Relaxed structures: La0.5Bi0.5Al0.75Sc0.25O3/Ba0.5Sr0.5TiO3 on SrTiO3(001)

Each layer is strained to the substrate's lattice, and an alloy is one ordered cell. In a superlattice, the layers' middles were held while the interfaces relaxed.

Bulk La0.5Bi0.5Al0.75Sc0.25O3, strained in its (001) plane, started from a⁻a⁻c⁻ tilts (La0.5Bi0.5Al0.75Sc0.25O3), relaxed in r2SCAN:
{"group": "P-1", "cell": {"a": 5.524, "b": 5.524, "c": 7.658, "alpha": 90.22, "beta": 90.36, "gamma": 90.0}, "sites": [["Al", "1a", 0, 0, 0], ["Al", "1b", 0, 0, 0.5], ["Al", "1e", 0.5, 0.5, 0], ["Bi", "2i", 0.0167, 0.4404, 0.7514], ["La", "2i", 0.4964, 0.0163, 0.2403], ["O", "2i", 0.0509, 0.0248, 0.7517], ["O", "2i", 0.1875, 0.2875, 0.4803], ["O", "2i", 0.25, 0.7548, 0.0296], ["O", "2i", 0.2553, 0.2433, 0.0219], ["O", "2i", 0.287, 0.8109, 0.473], ["O", "2i", 0.4382, 0.5048, 0.7632], ["Sc", "1h", 0.5, 0.5, 0.5]]}

A superlattice of the two layers (10 Al, 5 Ba, 6 Bi, 7 La, 72 O, 3 Sc, 6 Sr and 11 Ti atoms), relaxed in r2SCAN:
120
Lattice="5.524 0 0 0 5.524 0 0.1527 0.0945 46.7788" pbc="T T T"
Ti 0.007 0.088 0.092
O 4.172 1.379 0.107
Al 2.767 2.781 0.071
O 4.188 4.087 0.054
O 2.697 2.764 1.991
Sr 5.526 2.8 2.005
O 0.062 5.511 1.994
Ba 2.776 5.517 2.004
Ti 2.76 2.761 3.937
O 1.359 1.398 4.002
O 4.17 1.404 3.958
O 1.356 4.125 4.008
O 4.168 4.126 3.962
Ti 5.535 5.528 4.02
O 2.775 2.761 5.977
Sr 5.523 2.763 5.974
Ba 2.765 5.523 5.973
O 5.515 5.527 5.968
O 1.36 1.402 7.959
O 4.164 1.402 7.959
Ti 2.762 2.762 7.959
O 1.36 4.122 7.959
O 4.164 4.122 7.959
Ti 5.524 5.524 7.959
O 2.762 2.762 9.949
Sr 5.524 2.762 9.949
Ba 2.762 5.524 9.949
O 5.524 5.524 9.949
O 1.36 1.402 11.939
O 4.164 1.402 11.939
Ti 2.762 2.762 11.939
O 1.36 4.122 11.939
O 4.164 4.122 11.939
Ti 5.524 5.524 11.939
O 2.762 2.762 13.929
Sr 5.524 2.762 13.929
Ba 2.762 5.524 13.929
O 5.524 5.524 13.929
O 1.349 1.413 15.924
O 4.156 1.402 15.948
Ti 2.756 2.767 15.931
O 1.363 4.132 15.911
O 4.166 4.118 15.94
Ti 5.528 5.525 15.936
O 2.709 2.78 17.931
Sr 5.522 2.775 17.897
Ba 2.764 5.535 17.924
O 5.554 5.505 17.925
O 4.232 1.476 19.849
Ti 2.779 2.773 19.948
O 4.069 4.229 19.944
O 1.466 1.308 20.024
O 1.327 4.096 20.026
Ti 5.52 5.542 19.956
O 5.378 0.051 21.864
O 2.878 2.716 21.866
Sr 5.528 2.771 21.939
La 2.777 5.544 21.956
O 1.446 4.246 23.582
O 1.355 1.414 23.696
Al 2.777 2.779 23.742
O 4.122 4.182 23.83
Al 5.536 5.484 23.758
O 4.077 1.337 23.88
O 2.483 2.826 25.585
La 2.814 5.438 25.604
O 0.218 0.135 25.665
Bi 0.199 2.416 25.656
O 3.937 1.037 27.441
O 4.52 3.949 27.493
Sc 2.818 2.781 27.615
Al 5.539 5.537 27.609
O 1.058 1.607 27.694
O 1.615 4.5 27.805
Bi 5.474 3.133 29.54
La 2.785 0.113 29.61
O 3.142 2.767 29.64
O 5.302 5.417 29.553
O 1.437 4.203 31.235
O 1.469 1.378 31.293
Al 2.821 2.798 31.462
Al 5.583 5.56 31.462
O 4.172 4.219 31.63
O 4.205 1.394 31.688
O 2.491 2.831 33.275
La 2.852 5.478 33.302
O 0.352 0.181 33.363
Bi 0.162 2.477 33.366
O 4.02 1.095 35.084
O 4.569 3.987 35.139
Sc 2.844 2.813 35.291
Al 5.606 5.575 35.291
O 1.119 1.639 35.443
O 1.669 4.531 35.497
Bi 5.526 3.149 37.216
O 5.337 5.444 37.219
La 2.836 0.148 37.28
O 3.198 2.795 37.307
O 1.477 4.227 38.895
O 1.518 1.402 38.967
Al 2.876 2.829 39.119
Al 5.623 5.587 39.118
O 4.254 1.428 39.337
O 4.209 4.256 39.279
O 2.55 2.859 40.932
O 0.372 0.198 41.016
Bi 0.229 2.501 41.023
La 2.899 5.511 40.962
O 4.06 1.103 42.78
O 4.632 3.997 42.842
Al 0.147 5.593 42.93
Sc 2.878 2.834 42.951
O 1.169 1.663 43.061
O 1.763 4.586 43.111
O 5.468 5.468 44.849
La 2.885 0.162 44.928
Bi 5.485 3.177 44.922
O 3.191 2.811 44.976
O 1.591 1.456 46.695
O 1.586 4.224 46.665
